Relaxed point defects in SrNb2Se4 (P212121)

Each is one defect in a periodic cell, named by the atoms that it adds and removes. Nearby atoms may have rearranged, and its site needn't be the most stable one. Unless it was free, the lattice is the bulk crystal's, which may come from another functional.

Sr in place of one Nb atom (Nb31Se64Sr17, charge -1, atomic moments summing to 1.5 μB), relaxed in r2SCAN+rVV10:
112
Lattice="-14.0728 0 0 -7.0364 12.2168 0 0 0 -15.4773" pbc="T T T"
Sr -7.855 2.704 -15.472
Sr -11.441 0.387 -15.414
Sr -14.969 8.799 -15.432
Sr -7.919 8.807 -15.434
Se -18.479 10.423 -13.362
Se -6.127 1.528 -13.303
Se -2.698 1.523 -13.299
Se -13.346 1.617 -13.332
Se -9.548 1.588 -13.316
Se -4.397 4.518 -13.29
Se -15.005 4.681 -13.29
Se -7.897 4.665 -13.285
Se -16.708 7.572 -13.275
Se -13.191 7.626 -13.284
Se -9.691 7.61 -13.27
Se -6.191 7.55 -13.298
Se -11.429 10.607 -13.283
Se -11.429 4.49 -13.222
Se -14.977 10.745 -13.248
Se -7.909 10.761 -13.23
Nb -7.819 0.518 -11.595
Nb -4.418 0.486 -11.642
Nb -1.004 0.569 -11.587
Nb -2.649 3.549 -11.619
Nb -13.325 3.645 -11.608
Nb -9.559 3.594 -11.591
Nb -6.162 3.572 -11.637
Nb -14.958 6.627 -11.605
Nb -11.454 6.588 -11.613
Nb -7.924 6.604 -11.6
Nb -4.421 6.574 -11.624
Nb -6.181 9.542 -11.639
Nb -16.691 9.566 -11.603
Nb -9.669 9.646 -11.61
Nb -13.212 9.671 -11.633
Sr -11.466 0.481 -11.493
Se -2.743 1.472 -9.952
Se -6.086 1.595 -9.972
Se -11.431 4.534 -9.976
Se -4.401 4.551 -9.963
Se -9.699 7.572 -9.953
Se -6.184 7.621 -9.959
Se -13.188 7.696 -9.961
Se -14.959 10.672 -9.959
Se -11.441 10.665 -9.967
Se -7.91 10.686 -9.973
Se -7.869 4.612 -9.92
Se -15.022 4.651 -9.936
Se -16.722 7.523 -9.946
Se -9.436 1.568 -9.837
Se -13.47 1.741 -9.788
Se -18.502 10.395 -9.83
Sr -13.179 5.712 -7.788
Sr -20.175 11.846 -7.801
Sr -13.23 11.854 -7.798
Sr -2.595 3.408 -7.72
Sr -9.654 3.485 -7.693
Sr -6.102 5.717 -7.742
Sr -16.657 9.492 -7.711
Sr -9.66 9.554 -7.73
Se -11.439 10.693 -5.559
Se -9.667 1.476 -5.515
Se -2.623 1.462 -5.524
Se -13.193 1.583 -5.521
Se -6.167 1.591 -5.534
Se -14.945 4.603 -5.522
Se -11.439 4.585 -5.529
Se -7.898 4.611 -5.515
Se -4.377 4.58 -5.531
Se -16.704 7.571 -5.501
Se -9.66 7.577 -5.534
Se -13.206 7.694 -5.54
Se -6.151 7.703 -5.522
Se -18.452 10.697 -5.529
Se -14.953 10.716 -5.519
Se -7.896 10.71 -5.536
Nb -11.421 2.536 -3.877
Nb -4.382 2.535 -3.892
Nb -14.952 2.562 -3.865
Nb -7.922 2.568 -3.864
Nb -13.176 5.628 -3.878
Nb -9.68 5.602 -3.862
Nb -6.128 5.625 -3.873
Nb -11.421 8.644 -3.902
Nb -18.453 8.66 -3.872
Nb -14.952 8.676 -3.865
Nb -7.922 8.676 -3.872
Nb -20.208 11.73 -3.873
Nb -13.175 11.726 -3.887
Nb -9.678 11.69 -3.875
Nb -16.712 5.592 -3.849
Nb -16.713 11.713 -3.848
Se -13.191 1.545 -2.205
Se -9.673 1.536 -2.191
Se -6.149 1.541 -2.234
Se -2.641 1.512 -2.223
Se -11.437 4.526 -2.227
Se -4.397 4.513 -2.216
Se -14.928 4.65 -2.223
Se -7.903 4.657 -2.224
Se -16.7 7.645 -2.202
Se -9.676 7.644 -2.208
Se -13.184 7.662 -2.217
Se -6.16 7.666 -2.217
Se -11.437 10.62 -2.244
Se -18.472 10.652 -2.209
Se -14.932 10.754 -2.214
Se -7.906 10.751 -2.222
Sr -4.414 0.345 -0.046
Sr -15.043 2.713 -0.001
Sr -11.44 6.457 -0.011
Sr -4.396 6.505 -0.04

Sr in place of one Nb atom (Nb31Se64Sr17, charge -3), relaxed in r2SCAN+rVV10:
112
Lattice="-14.0728 0 0 -7.0364 12.2168 0 0 0 -15.4773" pbc="T T T"
Sr -11.436 6.467 -15.464
Sr -11.437 0.388 -15.388
Sr -15.036 2.711 -15.442
Sr -7.856 2.71 -15.445
Sr -14.982 8.809 -15.399
Sr -7.906 8.809 -15.402
Se -18.471 10.419 -13.395
Se -6.122 1.527 -13.309
Se -2.677 1.508 -13.288
Se -13.316 1.604 -13.349
Se -9.559 1.579 -13.333
Se -4.394 4.513 -13.293
Se -14.986 4.672 -13.28
Se -7.91 4.662 -13.276
Se -16.704 7.558 -13.276
Se -13.19 7.628 -13.288
Se -9.685 7.61 -13.268
Se -6.187 7.564 -13.288
Se -11.434 10.603 -13.285
Se -11.425 4.508 -13.232
Se -14.983 10.753 -13.233
Se -7.93 10.761 -13.24
Nb -7.816 0.54 -11.59
Nb -4.417 0.487 -11.642
Nb -0.963 0.537 -11.587
Nb -2.648 3.544 -11.621
Nb -13.275 3.631 -11.606
Nb -9.597 3.589 -11.585
Nb -6.161 3.569 -11.639
Nb -14.956 6.622 -11.602
Nb -11.453 6.594 -11.61
Nb -7.912 6.601 -11.593
Nb -4.418 6.571 -11.623
Nb -16.706 9.545 -11.604
Nb -9.675 9.647 -11.607
Nb -6.205 9.578 -11.639
Nb -13.214 9.669 -11.631
Sr -11.466 0.476 -11.504
Se -2.719 1.46 -9.963
Se -6.077 1.604 -9.966
Se -11.43 4.549 -9.968
Se -4.397 4.546 -9.965
Se -15.004 4.632 -9.95
Se -6.175 7.642 -9.962
Se -13.189 7.701 -9.951
Se -14.971 10.674 -9.971
Se -11.446 10.667 -9.961
Se -7.925 10.68 -9.96
Se -7.878 4.597 -9.924
Se -16.72 7.51 -9.939
Se -9.694 7.57 -9.946
Se -9.446 1.541 -9.806
Se -13.434 1.737 -9.771
Se -18.497 10.406 -9.818
Sr -2.584 3.398 -7.754
Sr -13.182 5.701 -7.819
Sr -6.113 5.72 -7.779
Sr -9.666 9.558 -7.753
Sr -20.172 11.844 -7.838
Sr -13.246 11.858 -7.826
Sr -9.667 3.487 -7.726
Sr -16.659 9.494 -7.739
Se -11.443 10.695 -5.56
Se -9.67 1.485 -5.515
Se -2.625 1.467 -5.524
Se -13.193 1.58 -5.523
Se -6.168 1.588 -5.534
Se -14.948 4.602 -5.525
Se -11.442 4.588 -5.528
Se -7.905 4.609 -5.521
Se -4.378 4.581 -5.54
Se -16.706 7.577 -5.504
Se -9.666 7.584 -5.534
Se -13.207 7.69 -5.542
Se -6.154 7.7 -5.527
Se -18.452 10.7 -5.533
Se -14.955 10.716 -5.521
Se -7.9 10.711 -5.539
Nb -11.424 2.54 -3.875
Nb -4.384 2.538 -3.891
Nb -14.952 2.561 -3.866
Nb -7.923 2.568 -3.864
Nb -16.714 5.594 -3.852
Nb -13.18 5.629 -3.876
Nb -9.682 5.606 -3.862
Nb -6.132 5.624 -3.878
Nb -11.425 8.648 -3.899
Nb -18.457 8.662 -3.875
Nb -14.954 8.675 -3.865
Nb -7.924 8.677 -3.874
Nb -20.212 11.73 -3.876
Nb -16.715 11.716 -3.85
Nb -13.178 11.727 -3.885
Nb -9.68 11.693 -3.875
Se -13.192 1.543 -2.204
Se -9.674 1.539 -2.19
Se -6.149 1.541 -2.228
Se -2.64 1.516 -2.221
Se -11.439 4.534 -2.224
Se -4.401 4.522 -2.217
Se -14.933 4.646 -2.221
Se -7.905 4.655 -2.225
Se -16.704 7.646 -2.201
Se -9.676 7.649 -2.205
Se -13.189 7.663 -2.211
Se -6.161 7.665 -2.219
Se -11.438 10.628 -2.24
Se -18.474 10.659 -2.213
Se -7.908 10.747 -2.221
Se -14.936 10.752 -2.213
Sr -4.401 0.35 -0.018
Sr -4.405 6.511 -0.015

Sr in place of one Nb atom (Nb31Se64Sr17, charge -2, atomic moments summing to 0.7 μB), relaxed in r2SCAN+rVV10:
112
Lattice="-14.0728 0 0 -7.0364 12.2168 0 0 0 -15.4773" pbc="T T T"
Sr -15.038 2.711 -15.458
Sr -7.859 2.712 -15.456
Sr -11.435 6.466 -15.475
Sr -11.436 0.385 -15.393
Sr -14.973 8.802 -15.418
Sr -7.912 8.804 -15.415
Se -13.328 1.606 -13.351
Se -18.473 10.418 -13.371
Se -6.11 1.538 -13.311
Se -2.675 1.509 -13.288
Se -9.549 1.586 -13.311
Se -4.391 4.515 -13.293
Se -14.984 4.665 -13.278
Se -7.907 4.663 -13.277
Se -16.702 7.546 -13.28
Se -13.191 7.629 -13.282
Se -9.686 7.61 -13.269
Se -6.187 7.566 -13.289
Se -11.438 10.605 -13.284
Se -11.43 4.507 -13.237
Se -15.001 10.757 -13.231
Se -7.934 10.76 -13.245
Nb -4.414 0.485 -11.643
Nb -0.966 0.53 -11.587
Nb -7.796 0.561 -11.595
Nb -2.648 3.545 -11.62
Nb -13.271 3.63 -11.604
Nb -9.601 3.603 -11.586
Nb -6.157 3.575 -11.638
Nb -14.953 6.618 -11.603
Nb -11.453 6.59 -11.612
Nb -7.912 6.603 -11.596
Nb -4.418 6.57 -11.622
Nb -16.716 9.522 -11.604
Nb -9.677 9.648 -11.61
Nb -6.219 9.578 -11.637
Nb -13.222 9.675 -11.632
Sr -11.501 0.491 -11.496
Se -2.719 1.461 -9.963
Se -6.065 1.607 -9.966
Se -4.394 4.549 -9.962
Se -15.002 4.631 -9.95
Se -11.433 4.551 -9.962
Se -6.178 7.638 -9.963
Se -13.19 7.7 -9.959
Se -14.98 10.682 -9.975
Se -11.45 10.666 -9.966
Se -7.932 10.679 -9.956
Se -7.877 4.604 -9.925
Se -16.717 7.501 -9.935
Se -9.694 7.571 -9.95
Se -9.439 1.553 -9.838
Se -13.451 1.739 -9.764
Se -18.502 10.396 -9.828
Sr -13.183 5.703 -7.806
Sr -6.112 5.722 -7.767
Sr -20.183 11.842 -7.822
Sr -13.234 11.856 -7.809
Sr -2.579 3.396 -7.743
Sr -9.661 3.487 -7.716
Sr -16.668 9.493 -7.72
Sr -9.669 9.552 -7.743
Se -11.441 10.695 -5.558
Se -9.668 1.482 -5.516
Se -2.624 1.465 -5.523
Se -13.193 1.581 -5.522
Se -6.167 1.59 -5.534
Se -14.946 4.602 -5.523
Se -11.44 4.586 -5.529
Se -7.902 4.609 -5.519
Se -4.376 4.58 -5.539
Se -16.706 7.574 -5.502
Se -9.663 7.581 -5.533
Se -13.207 7.692 -5.541
Se -6.152 7.702 -5.526
Se -18.454 10.7 -5.531
Se -14.954 10.716 -5.521
Se -7.9 10.711 -5.537
Nb -11.422 2.538 -3.876
Nb -4.382 2.538 -3.892
Nb -14.95 2.562 -3.866
Nb -7.922 2.568 -3.864
Nb -16.713 5.592 -3.85
Nb -13.177 5.628 -3.878
Nb -9.68 5.604 -3.863
Nb -6.129 5.625 -3.878
Nb -11.424 8.646 -3.901
Nb -18.455 8.662 -3.873
Nb -14.953 8.676 -3.864
Nb -7.922 8.677 -3.874
Nb -20.211 11.73 -3.874
Nb -13.177 11.727 -3.886
Nb -9.679 11.693 -3.874
Nb -16.714 11.715 -3.849
Se -13.19 1.544 -2.204
Se -9.673 1.538 -2.19
Se -6.148 1.541 -2.229
Se -2.639 1.516 -2.223
Se -11.438 4.531 -2.225
Se -4.399 4.518 -2.218
Se -14.93 4.648 -2.222
Se -7.903 4.657 -2.226
Se -16.703 7.645 -2.2
Se -9.675 7.647 -2.208
Se -13.186 7.662 -2.215
Se -6.161 7.665 -2.22
Se -11.438 10.625 -2.242
Se -18.473 10.657 -2.211
Se -7.907 10.748 -2.221
Se -14.934 10.753 -2.213
Sr -4.392 0.349 -0.032
Sr -4.413 6.506 -0.028

Sr in place of one Se atom (Nb32Se63Sr17, charge +2), relaxed in r2SCAN+rVV10:
112
Lattice="-14.0728 0 0 -7.0364 12.2168 0 0 0 -15.4773" pbc="T T T"
Sr -14.799 8.525 -15.451
Sr -16.868 11.629 -15.457
Sr -7.89 2.793 -15.433
Sr -7.972 8.906 -15.429
Sr -12.754 2.191 -14.697
Se -6.126 1.539 -13.335
Se -2.5 1.503 -13.304
Se -9.812 1.569 -13.32
Se -14.82 4.49 -13.298
Se -4.38 4.576 -13.315
Se -16.717 7.619 -13.319
Se -13.111 7.597 -13.262
Se -11.379 10.605 -13.264
Se -14.914 10.704 -13.336
Se -18.603 10.77 -13.254
Se -11.438 4.52 -13.214
Se -7.939 4.693 -13.232
Se -9.646 7.639 -13.218
Se -6.196 7.709 -13.226
Se -7.876 10.851 -13.202
Nb -7.928 0.528 -11.686
Nb -4.374 0.503 -11.668
Nb -6.157 3.578 -11.664
Nb -14.92 6.597 -11.657
Nb -16.726 9.692 -11.674
Nb -9.669 3.546 -11.587
Nb -2.586 3.542 -11.647
Nb -11.417 6.61 -11.573
Nb -4.4 6.635 -11.641
Nb -13.182 9.668 -11.646
Nb -9.642 9.684 -11.574
Nb -6.175 9.741 -11.569
Nb -11.539 0.582 -11.545
Nb -0.771 0.603 -11.527
Nb -13.175 3.504 -11.5
Nb -7.898 6.65 -11.549
Se -9.66 1.453 -9.976
Se -2.642 1.487 -9.977
Se -6.151 1.57 -10.041
Se -14.957 4.603 -9.952
Se -4.379 4.573 -10.006
Se -16.688 7.606 -10.029
Se -13.206 7.692 -9.976
Se -18.427 10.718 -9.953
Se -14.959 10.704 -10.023
Se -11.447 10.705 -9.973
Se -11.399 4.578 -9.907
Se -7.887 4.562 -9.942
Se -9.67 7.604 -9.912
Se -6.111 7.717 -9.936
Se -7.925 10.755 -9.899
Se -13.175 1.619 -9.817
Sr -13.241 11.875 -7.761
Sr -9.644 3.388 -7.677
Sr -2.642 3.435 -7.697
Sr -13.182 5.716 -7.747
Sr -6.138 5.724 -7.747
Sr -16.677 9.501 -7.706
Sr -9.701 9.575 -7.689
Sr -20.185 11.801 -7.722
Se -9.674 7.547 -5.555
Se -9.669 1.443 -5.46
Se -2.658 1.485 -5.488
Se -13.215 1.585 -5.509
Se -6.173 1.587 -5.469
Se -11.432 4.544 -5.523
Se -14.961 4.582 -5.495
Se -7.91 4.582 -5.496
Se -4.395 4.58 -5.477
Se -16.713 7.553 -5.475
Se -13.222 7.681 -5.531
Se -6.155 7.704 -5.524
Se -18.45 10.681 -5.497
Se -14.968 10.697 -5.473
Se -11.478 10.703 -5.54
Se -7.931 10.727 -5.539
Nb -13.167 5.596 -3.88
Nb -9.692 5.587 -3.855
Nb -6.162 5.641 -3.86
Nb -11.42 8.63 -3.919
Nb -7.95 8.684 -3.904
Nb -20.234 11.732 -3.876
Nb -9.709 11.693 -3.868
Nb -14.958 2.544 -3.832
Nb -11.445 2.509 -3.849
Nb -4.394 2.535 -3.822
Nb -7.935 2.556 -3.812
Nb -16.703 5.579 -3.8
Nb -18.466 8.647 -3.849
Nb -14.96 8.639 -3.839
Nb -16.729 11.686 -3.793
Nb -13.193 11.718 -3.838
Se -13.21 1.501 -2.181
Se -6.173 1.532 -2.161
Se -2.621 1.472 -2.18
Se -11.447 4.501 -2.199
Se -14.856 4.615 -2.184
Se -4.455 4.571 -2.161
Se -7.926 4.67 -2.205
Se -16.711 7.636 -2.161
Se -13.139 7.615 -2.243
Se -9.667 7.654 -2.231
Se -6.233 7.702 -2.238
Se -11.44 10.58 -2.24
Se -18.557 10.655 -2.19
Se -14.929 10.684 -2.154
Se -7.932 10.75 -2.249
Se -9.712 1.534 -2.137
Sr -2.506 3.576 -0.08
Sr -4.4 0.25 -0.044
Sr -11.319 6.485 -0.035
Sr -4.574 6.723 -0.041

Sr in place of one Se atom (Nb32Se63Sr17, charge -2), relaxed in r2SCAN+rVV10:
112
Lattice="-14.0728 0 0 -7.0364 12.2168 0 0 0 -15.4773" pbc="T T T"
Sr -7.939 2.785 -15.416
Sr -14.797 8.538 -15.446
Sr -7.996 8.89 -15.413
Sr -16.891 11.671 -15.437
Sr -13.221 1.641 -14.278
Se -6.126 1.541 -13.352
Se -2.477 1.495 -13.322
Se -9.798 1.583 -13.317
Se -14.805 4.497 -13.268
Se -4.365 4.58 -13.316
Se -16.701 7.62 -13.316
Se -13.115 7.573 -13.272
Se -11.379 10.601 -13.288
Se -14.921 10.71 -13.345
Se -11.432 4.443 -13.246
Se -7.936 4.695 -13.237
Se -9.651 7.622 -13.23
Se -6.188 7.722 -13.23
Se -18.597 10.775 -13.246
Se -7.86 10.856 -13.226
Nb -7.921 0.535 -11.686
Nb -4.368 0.502 -11.678
Nb -6.151 3.579 -11.671
Nb -16.725 9.691 -11.661
Nb -13.181 9.658 -11.662
Nb -9.655 3.542 -11.568
Nb -2.59 3.524 -11.627
Nb -14.917 6.587 -11.637
Nb -11.411 6.572 -11.592
Nb -7.889 6.649 -11.556
Nb -4.394 6.64 -11.638
Nb -9.639 9.677 -11.589
Nb -6.179 9.746 -11.558
Nb -0.828 0.537 -11.488
Nb -11.468 0.595 -11.541
Nb -13.118 3.555 -11.487
Se -6.138 1.574 -10.048
Se -4.38 4.575 -10.009
Se -16.686 7.605 -10.01
Se -13.186 7.692 -9.979
Se -14.945 10.699 -10.024
Se -11.45 10.7 -9.989
Se -9.62 1.447 -9.938
Se -2.681 1.482 -9.948
Se -14.976 4.587 -9.925
Se -11.361 4.589 -9.87
Se -7.869 4.571 -9.938
Se -9.675 7.601 -9.93
Se -6.11 7.719 -9.934
Se -18.426 10.705 -9.922
Se -7.942 10.699 -9.863
Se -13.168 1.611 -9.846
Sr -13.2 5.698 -7.79
Sr -6.125 5.731 -7.763
Sr -20.195 11.807 -7.767
Sr -13.243 11.887 -7.793
Sr -9.619 3.391 -7.705
Sr -2.646 3.434 -7.73
Sr -16.676 9.539 -7.733
Sr -9.714 9.579 -7.71
Se -11.424 4.556 -5.556
Se -9.67 7.569 -5.561
Se -13.219 7.696 -5.558
Se -9.664 1.452 -5.48
Se -2.651 1.498 -5.49
Se -13.216 1.592 -5.526
Se -6.164 1.597 -5.486
Se -14.963 4.588 -5.52
Se -7.898 4.595 -5.511
Se -4.391 4.588 -5.492
Se -16.713 7.576 -5.495
Se -6.158 7.717 -5.527
Se -18.453 10.707 -5.509
Se -14.964 10.716 -5.488
Se -11.47 10.726 -5.546
Se -7.93 10.739 -5.535
Nb -11.444 2.517 -3.866
Nb -13.168 5.608 -3.912
Nb -9.687 5.6 -3.876
Nb -6.153 5.649 -3.865
Nb -11.423 8.646 -3.924
Nb -18.463 8.672 -3.858
Nb -14.956 8.654 -3.85
Nb -7.952 8.693 -3.897
Nb -9.703 11.714 -3.861
Nb -20.228 11.761 -3.869
Nb -4.392 2.546 -3.826
Nb -14.947 2.556 -3.835
Nb -7.932 2.562 -3.828
Nb -16.698 5.594 -3.825
Nb -16.726 11.703 -3.803
Nb -13.192 11.735 -3.844
Se -6.173 1.546 -2.157
Se -2.612 1.503 -2.177
Se -9.71 1.553 -2.159
Se -11.442 4.518 -2.248
Se -14.855 4.636 -2.218
Se -4.438 4.582 -2.158
Se -7.925 4.674 -2.212
Se -16.707 7.647 -2.164
Se -13.137 7.613 -2.248
Se -9.684 7.652 -2.23
Se -6.222 7.711 -2.232
Se -11.441 10.599 -2.235
Se -18.551 10.672 -2.195
Se -14.929 10.695 -2.153
Se -7.925 10.76 -2.236
Se -13.193 1.539 -2.141
Sr -2.438 3.621 -0.056
Sr -4.375 0.291 -0.031
Sr -11.338 6.4 -0.002
Sr -4.554 6.738 -0.022

Sr in place of one Se atom (Nb32Se63Sr17, charge +1, atomic moments summing to 0.8 μB), relaxed in r2SCAN+rVV10:
112
Lattice="-14.0728 0 0 -7.0364 12.2168 0 0 0 -15.4773" pbc="T T T"
Sr -7.916 2.785 -15.424
Sr -14.799 8.534 -15.445
Sr -7.982 8.887 -15.425
Sr -16.881 11.646 -15.45
Sr -12.975 2.004 -14.44
Se -6.126 1.538 -13.344
Se -2.458 1.505 -13.316
Se -9.827 1.554 -13.313
Se -14.838 4.53 -13.295
Se -4.381 4.578 -13.32
Se -16.716 7.621 -13.319
Se -13.111 7.6 -13.261
Se -11.373 10.609 -13.271
Se -18.596 10.723 -13.269
Se -14.916 10.708 -13.339
Se -11.456 4.499 -13.222
Se -7.948 4.688 -13.237
Se -9.653 7.633 -13.224
Se -6.199 7.695 -13.233
Se -7.852 10.839 -13.219
Nb -7.925 0.527 -11.683
Nb -4.362 0.509 -11.677
Nb -6.159 3.575 -11.672
Nb -16.723 9.683 -11.669
Nb -9.674 3.542 -11.587
Nb -2.588 3.55 -11.646
Nb -14.926 6.615 -11.646
Nb -11.419 6.605 -11.575
Nb -7.9 6.645 -11.556
Nb -4.402 6.633 -11.641
Nb -13.178 9.673 -11.65
Nb -9.633 9.684 -11.584
Nb -6.168 9.718 -11.571
Nb -11.55 0.509 -11.548
Nb -0.718 0.578 -11.534
Nb -13.201 3.598 -11.474
Se -9.662 1.45 -9.977
Se -2.619 1.487 -9.991
Se -6.14 1.571 -10.047
Se -4.386 4.57 -10.012
Se -16.697 7.61 -10.02
Se -13.198 7.705 -9.972
Se -14.953 10.706 -10.023
Se -11.437 10.714 -9.984
Se -15.002 4.636 -9.924
Se -11.369 4.596 -9.886
Se -7.886 4.559 -9.95
Se -9.667 7.609 -9.92
Se -6.116 7.704 -9.936
Se -18.426 10.686 -9.94
Se -7.917 10.744 -9.901
Se -13.152 1.646 -9.833
Sr -13.182 5.712 -7.764
Sr -6.137 5.721 -7.756
Sr -13.235 11.875 -7.778
Sr -9.636 3.383 -7.698
Sr -2.651 3.424 -7.713
Sr -16.672 9.51 -7.709
Sr -9.692 9.583 -7.701
Sr -20.184 11.825 -7.747
Se -9.672 7.558 -5.559
Se -9.668 1.446 -5.467
Se -2.649 1.49 -5.482
Se -13.213 1.587 -5.505
Se -6.165 1.586 -5.475
Se -11.428 4.545 -5.535
Se -14.961 4.579 -5.501
Se -7.906 4.582 -5.506
Se -4.393 4.581 -5.481
Se -16.713 7.559 -5.479
Se -13.22 7.685 -5.539
Se -6.157 7.705 -5.526
Se -18.457 10.689 -5.499
Se -14.963 10.702 -5.478
Se -11.472 10.71 -5.541
Se -7.925 10.736 -5.536
Nb -11.444 2.513 -3.851
Nb -13.163 5.602 -3.89
Nb -9.687 5.592 -3.868
Nb -6.162 5.641 -3.864
Nb -11.42 8.636 -3.921
Nb -18.467 8.651 -3.852
Nb -7.95 8.688 -3.901
Nb -20.232 11.746 -3.864
Nb -9.705 11.697 -3.863
Nb -14.946 2.547 -3.823
Nb -4.391 2.538 -3.822
Nb -7.93 2.556 -3.821
Nb -16.7 5.582 -3.807
Nb -14.957 8.644 -3.843
Nb -16.726 11.688 -3.799
Nb -13.191 11.721 -3.839
Se -13.193 1.521 -2.15
Se -9.706 1.537 -2.15
Se -6.172 1.536 -2.161
Se -2.616 1.481 -2.176
Se -11.436 4.512 -2.223
Se -14.853 4.625 -2.193
Se -4.452 4.576 -2.163
Se -7.927 4.667 -2.21
Se -16.709 7.639 -2.164
Se -13.138 7.617 -2.245
Se -9.674 7.65 -2.232
Se -6.231 7.701 -2.239
Se -11.44 10.586 -2.237
Se -18.553 10.659 -2.192
Se -14.93 10.688 -2.156
Se -7.929 10.752 -2.241
Sr -2.493 3.597 -0.075
Sr -4.388 0.265 -0.036
Sr -11.335 6.45 -0.021
Sr -4.569 6.728 -0.037

Sr in place of one Se atom (Nb32Se63Sr17, charge -1, atomic moments summing to 0.9 μB), relaxed in r2SCAN+rVV10:
112
Lattice="-14.0728 0 0 -7.0364 12.2168 0 0 0 -15.4773" pbc="T T T"
Sr -7.924 2.784 -15.418
Sr -14.798 8.541 -15.444
Sr -7.993 8.888 -15.416
Sr -16.88 11.671 -15.443
Sr -13.21 1.655 -14.262
Se -6.127 1.542 -13.347
Se -2.486 1.51 -13.323
Se -9.784 1.562 -13.304
Se -14.831 4.512 -13.283
Se -4.378 4.583 -13.321
Se -16.705 7.619 -13.318
Se -13.116 7.578 -13.268
Se -11.376 10.605 -13.283
Se -18.582 10.746 -13.258
Se -14.916 10.709 -13.341
Se -11.45 4.448 -13.239
Se -7.941 4.692 -13.239
Se -9.655 7.623 -13.231
Se -6.191 7.713 -13.236
Se -7.86 10.85 -13.221
Nb -7.908 0.525 -11.675
Nb -4.37 0.507 -11.675
Nb -6.154 3.579 -11.671
Nb -16.716 9.68 -11.659
Nb -13.178 9.661 -11.659
Nb -9.658 3.533 -11.579
Nb -2.6 3.545 -11.635
Nb -14.924 6.596 -11.641
Nb -11.415 6.58 -11.587
Nb -7.894 6.649 -11.56
Nb -4.397 6.638 -11.642
Nb -9.639 9.677 -11.587
Nb -6.163 9.733 -11.567
Nb -11.459 0.539 -11.537
Nb -0.819 0.566 -11.5
Nb -13.179 3.56 -11.495
Se -2.675 1.493 -9.954
Se -6.134 1.579 -10.043
Se -4.389 4.58 -10.007
Se -16.69 7.602 -10.01
Se -13.188 7.692 -9.979
Se -14.941 10.693 -10.018
Se -11.444 10.701 -9.988
Se -9.616 1.452 -9.943
Se -13.155 1.612 -9.856
Se -14.988 4.605 -9.925
Se -11.37 4.578 -9.885
Se -7.877 4.569 -9.944
Se -9.673 7.599 -9.927
Se -6.114 7.714 -9.939
Se -18.421 10.682 -9.924
Se -7.927 10.706 -9.875
Sr -13.191 5.703 -7.785
Sr -6.131 5.734 -7.763
Sr -20.192 11.813 -7.766
Sr -13.233 11.888 -7.79
Sr -9.627 3.395 -7.706
Sr -2.654 3.441 -7.722
Sr -16.67 9.526 -7.724
Sr -9.7 9.581 -7.712
Se -11.424 4.555 -5.55
Se -9.669 7.571 -5.559
Se -13.216 7.696 -5.554
Se -9.663 1.454 -5.479
Se -2.648 1.5 -5.487
Se -13.214 1.592 -5.519
Se -6.161 1.595 -5.484
Se -14.96 4.587 -5.515
Se -7.9 4.594 -5.512
Se -4.393 4.591 -5.49
Se -16.712 7.573 -5.49
Se -6.158 7.718 -5.526
Se -18.455 10.703 -5.506
Se -14.96 10.713 -5.487
Se -11.465 10.724 -5.545
Se -7.927 10.742 -5.533
Nb -11.443 2.517 -3.863
Nb -13.166 5.611 -3.907
Nb -9.684 5.6 -3.875
Nb -6.156 5.65 -3.866
Nb -11.422 8.646 -3.923
Nb -18.462 8.667 -3.856
Nb -7.951 8.695 -3.896
Nb -9.702 11.713 -3.86
Nb -20.227 11.761 -3.864
Nb -4.391 2.549 -3.827
Nb -14.944 2.556 -3.83
Nb -7.928 2.563 -3.828
Nb -16.7 5.593 -3.82
Nb -14.955 8.654 -3.85
Nb -16.723 11.699 -3.804
Nb -13.19 11.732 -3.844
Se -6.171 1.545 -2.162
Se -2.614 1.501 -2.176
Se -9.704 1.551 -2.161
Se -11.438 4.521 -2.245
Se -14.852 4.638 -2.213
Se -4.444 4.583 -2.163
Se -7.925 4.673 -2.212
Se -16.705 7.646 -2.166
Se -13.136 7.617 -2.247
Se -9.682 7.652 -2.228
Se -6.224 7.711 -2.233
Se -11.44 10.598 -2.235
Se -18.547 10.672 -2.193
Se -14.928 10.696 -2.156
Se -7.925 10.762 -2.234
Se -13.19 1.538 -2.141
Sr -2.465 3.625 -0.068
Sr -4.387 0.288 -0.032
Sr -11.346 6.41 -0.003
Sr -4.555 6.736 -0.027
